Relaxed crystal structures

ScWN (P4/nmm), relaxed in r2SCAN:
{"group": "P4/nmm", "origin": 2, "cell": {"a": 3.254, "c": 7.521}, "sites": [["Sc", "2c", 0.25, 0.25, 0.1439], ["W", "2c", 0.25, 0.25, 0.5821], ["N", "2c", 0.25, 0.25, 0.8553]]}

Y2WN2 (P4/nmm), relaxed in r2SCAN:
{"group": "P4/nmm", "origin": 2, "cell": {"a": 3.446, "c": 12.614}, "sites": [["Y", "2c", 0.25, 0.25, 0.2879], ["Y", "2c", 0.25, 0.25, 0.9043], ["W", "2c", 0.25, 0.25, 0.5437], ["N", "2c", 0.25, 0.25, 0.0972], ["N", "2c", 0.25, 0.25, 0.7082]]}

Lu5W2N5 (I4/mmm), relaxed in r2SCAN:
{"group": "I4/mmm", "cell": {"a": 3.353, "c": 29.471}, "sites": [["Lu", "2b", 0, 0, 0.5], ["Lu", "4e", 0, 0, 0.0796], ["Lu", "4e", 0, 0, 0.3409], ["W", "4e", 0, 0, 0.2308], ["N", "2a", 0, 0, 0], ["N", "4e", 0, 0, 0.4196], ["N", "4e", 0, 0, 0.1598]]}

Sc2TaN2 (P4/nmm), relaxed in r2SCAN:
{"group": "P4/nmm", "origin": 2, "cell": {"a": 3.245, "c": 12.41}, "sites": [["Sc", "2c", 0.25, 0.25, 0.2629], ["Sc", "2c", 0.25, 0.25, 0.9124], ["Ta", "2c", 0.25, 0.25, 0.56], ["N", "2c", 0.25, 0.25, 0.0907], ["N", "2c", 0.25, 0.25, 0.7275]]}

Hf2TaN2 (P4/nmm), relaxed in r2SCAN:
{"group": "P4/nmm", "origin": 2, "cell": {"a": 3.24, "c": 12.443}, "sites": [["Hf", "2c", 0.25, 0.25, 0.2798], ["Hf", "2c", 0.25, 0.25, 0.9047], ["Ta", "2c", 0.25, 0.25, 0.5591], ["N", "2c", 0.25, 0.25, 0.0896], ["N", "2c", 0.25, 0.25, 0.7345]]}

Er3WN3 (P4/nmm), relaxed in r2SCAN:
{"group": "P4/nmm", "origin": 2, "cell": {"a": 3.403, "c": 17.305}, "sites": [["Er", "2c", 0.25, 0.25, 0.0692], ["Er", "2c", 0.25, 0.25, 0.7928], ["Er", "2c", 0.25, 0.25, 0.3453], ["W", "2c", 0.25, 0.25, 0.5322], ["N", "2c", 0.25, 0.25, 0.9303], ["N", "2c", 0.25, 0.25, 0.2092], ["N", "2c", 0.25, 0.25, 0.6524]]}

Er4WN4 (P4/nmm), relaxed in r2SCAN:
{"group": "P4/nmm", "origin": 2, "cell": {"a": 3.404, "c": 22.123}, "sites": [["Er", "2c", 0.25, 0.25, 0.9457], ["Er", "2c", 0.25, 0.25, 0.1627], ["Er", "2c", 0.25, 0.25, 0.7292], ["Er", "2c", 0.25, 0.25, 0.3789], ["W", "2c", 0.25, 0.25, 0.5251], ["N", "2c", 0.25, 0.25, 0.0545], ["N", "2c", 0.25, 0.25, 0.8364], ["N", "2c", 0.25, 0.25, 0.2727], ["N", "2c", 0.25, 0.25, 0.6191]]}

Y4WN4 (P4/nmm), relaxed in r2SCAN:
{"group": "P4/nmm", "origin": 2, "cell": {"a": 3.453, "c": 22.401}, "sites": [["Y", "2c", 0.25, 0.25, 0.9455], ["Y", "2c", 0.25, 0.25, 0.1634], ["Y", "2c", 0.25, 0.25, 0.7281], ["Y", "2c", 0.25, 0.25, 0.3805], ["W", "2c", 0.25, 0.25, 0.5244], ["N", "2c", 0.25, 0.25, 0.0548], ["N", "2c", 0.25, 0.25, 0.8356], ["N", "2c", 0.25, 0.25, 0.2739], ["N", "2c", 0.25, 0.25, 0.6166]]}

Er4WN4 (P4/nmm), relaxed in r2SCAN:
{"group": "P4/nmm", "origin": 2, "cell": {"a": 3.395, "c": 44.441}, "sites": [["Er", "2c", 0.25, 0.25, 0.9729], ["Er", "2c", 0.25, 0.25, 0.0814], ["Er", "2c", 0.25, 0.25, 0.8643], ["Er", "2c", 0.25, 0.25, 0.1899], ["Er", "2c", 0.25, 0.25, 0.7559], ["Er", "2c", 0.25, 0.25, 0.2982], ["Er", "2c", 0.25, 0.25, 0.6479], ["Er", "2c", 0.25, 0.25, 0.4062], ["W", "2c", 0.25, 0.25, 0.4802], ["W", "2c", 0.25, 0.25, 0.5465], ["N", "2c", 0.25, 0.25, 0.0272], ["N", "2c", 0.25, 0.25, 0.9185], ["N", "2c", 0.25, 0.25, 0.1358], ["N", "2c", 0.25, 0.25, 0.8099], ["N", "2c", 0.25, 0.25, 0.2445], ["N", "2c", 0.25, 0.25, 0.7012], ["N", "2c", 0.25, 0.25, 0.3532], ["N", "2c", 0.25, 0.25, 0.5929]]}

Er4WN4 (I4/m), relaxed in r2SCAN:
{"group": "I4/m", "cell": {"a": 7.269, "c": 4.856}, "sites": [["Er", "8h", 0.3983, 0.1994, 0], ["W", "2a", 0, 0, 0], ["N", "8h", 0.2851, 0.9085, 0]]}
